Relaxed surfaces of CHf2N2Zr (P63/mmc)

Miller indices refer to the conventional cell with roughly a = 3.2 Å, c = 16.0 Å. A slab's termination, or an adsorbate's site, needn't be the most stable one. Unless it was free, the lattice is the bulk crystal's, which may come from another functional.

A (10-10) slab (8 C, 16 Hf, 16 N and 8 Zr atoms), relaxed in r2SCAN:
48
Lattice="3.2271 0 0 0 16.0532 0 0 0 28.9736" pbc="T T F"
Zr 0 12.04 7.792
N 1.614 10.629 8.469
N 1.614 13.451 8.469
Hf 0 9.401 9.489
Hf 0 14.678 9.489
C 1.614 8.042 10.282
C 1.614 16.038 10.282
Zr 1.614 12.04 10.368
N 0 10.609 11.243
N 0 13.471 11.243
Hf 0 1.239 11.287
Hf 0 6.787 11.287
N 1.614 2.57 12.134
N 1.614 5.456 12.134
Hf 1.614 9.369 12.221
Hf 1.614 14.71 12.221
Zr 0 4.013 12.962
C 0 0.006 13.077
C 0 8.021 13.077
Zr 0 12.04 13.142
Hf 1.614 1.329 14.018
Hf 1.614 6.697 14.018
N 1.614 10.645 14.075
N 1.614 13.435 14.075
N 0 2.618 14.899
N 0 5.408 14.899
Hf 0 9.356 14.956
Hf 0 14.724 14.956
Zr 1.614 4.013 15.832
C 1.614 8.032 15.897
C 1.614 16.048 15.897
Zr 1.614 12.04 16.011
Hf 0 1.343 16.753
Hf 0 6.684 16.753
N 0 10.597 16.839
N 0 13.483 16.839
N 1.614 2.582 17.73
N 1.614 5.444 17.73
Hf 1.614 9.266 17.686
Hf 1.614 14.814 17.686
Zr 0 4.013 18.606
C 0 0.016 18.692
C 0 8.011 18.692
Hf 1.614 1.375 19.485
Hf 1.614 6.652 19.485
N 0 2.602 20.504
N 0 5.424 20.504
Zr 1.614 4.013 21.181

A (10-10) slab with CO added as an adsorbate (17 C, 32 Hf, 32 N, 1 O and 16 Zr atoms), relaxed in r2SCAN with the first 48 atoms held:
98
Lattice="6.4541 0 0 0 16.0532 0 0 0 28.9736" pbc="T T F"
Zr 0 12.04 6.542
Zr 3.227 12.04 6.542
N 1.614 10.629 7.219
N 4.841 10.629 7.219
N 1.614 13.451 7.219
N 4.841 13.451 7.219
Hf 0 9.401 8.239
Hf 3.227 9.401 8.239
Hf 0 14.678 8.239
Hf 3.227 14.678 8.239
C 1.614 8.042 9.032
C 4.841 8.042 9.032
C 1.614 16.038 9.032
C 4.841 16.038 9.032
Zr 1.614 12.04 9.118
Zr 4.841 12.04 9.118
Hf 0 1.239 10.037
Hf 3.227 1.239 10.037
Hf 0 6.787 10.037
Hf 3.227 6.787 10.037
N 0 10.609 9.993
N 3.227 10.609 9.993
N 0 13.471 9.993
N 3.227 13.471 9.993
N 1.614 2.57 10.884
N 4.841 2.57 10.884
N 1.614 5.456 10.884
N 4.841 5.456 10.884
Hf 1.614 9.369 10.971
Hf 4.841 9.369 10.971
Hf 1.614 14.71 10.971
Hf 4.841 14.71 10.971
Zr 0 4.013 11.712
Zr 3.227 4.013 11.712
C 0 0.006 11.827
C 3.227 0.006 11.827
C 0 8.021 11.827
C 3.227 8.021 11.827
Zr 0 12.04 11.892
Zr 3.227 12.04 11.892
Hf 1.614 1.329 12.768
Hf 4.841 1.329 12.768
Hf 1.614 6.697 12.768
Hf 4.841 6.697 12.768
N 1.614 10.645 12.825
N 4.841 10.645 12.825
N 1.614 13.435 12.825
N 4.841 13.435 12.825
N 0 2.612 13.647
N 3.228 2.614 13.648
N 0 5.411 13.645
N 3.227 5.411 13.648
Hf 3.227 9.355 13.709
Hf 6.453 9.356 13.708
Hf 0.001 14.722 13.71
Hf 3.228 14.722 13.71
Zr 1.613 4.013 14.574
Zr 4.841 4.014 14.581
C 1.613 8.033 14.646
C 4.839 8.032 14.646
C 1.614 16.047 14.647
C 4.842 16.047 14.647
Zr 1.613 12.039 14.762
Zr 4.841 12.039 14.762
Hf 0.001 1.351 15.511
Hf 3.23 1.351 15.512
Hf 3.225 6.674 15.51
Hf 6.453 6.674 15.507
N 3.226 10.591 15.595
N 6.453 10.591 15.595
N 0.002 13.488 15.592
N 3.228 13.489 15.593
Hf 1.611 9.265 16.439
Hf 4.838 9.265 16.438
Hf 1.616 14.815 16.441
Hf 4.844 14.817 16.444
N 1.619 2.584 16.465
N 4.835 2.586 16.476
N 1.612 5.448 16.471
N 4.836 5.442 16.473
Zr 0.007 4.015 17.336
C 0.003 0.015 17.44
C 3.234 0.018 17.435
Zr 3.22 4.016 17.365
C 3.224 8.008 17.442
C 6.452 8.007 17.445
Hf 1.623 1.399 18.236
Hf 1.614 6.635 18.24
Hf 4.833 6.633 18.236
Hf 4.839 1.405 18.25
N 0.026 2.585 19.144
N 3.226 2.609 19.24
N 6.447 5.436 19.199
N 3.221 5.421 19.268
Zr 1.521 4 20.007
Zr 4.913 4.041 20.024
C 6.329 3.369 21.563
O 0.956 3.056 22.041
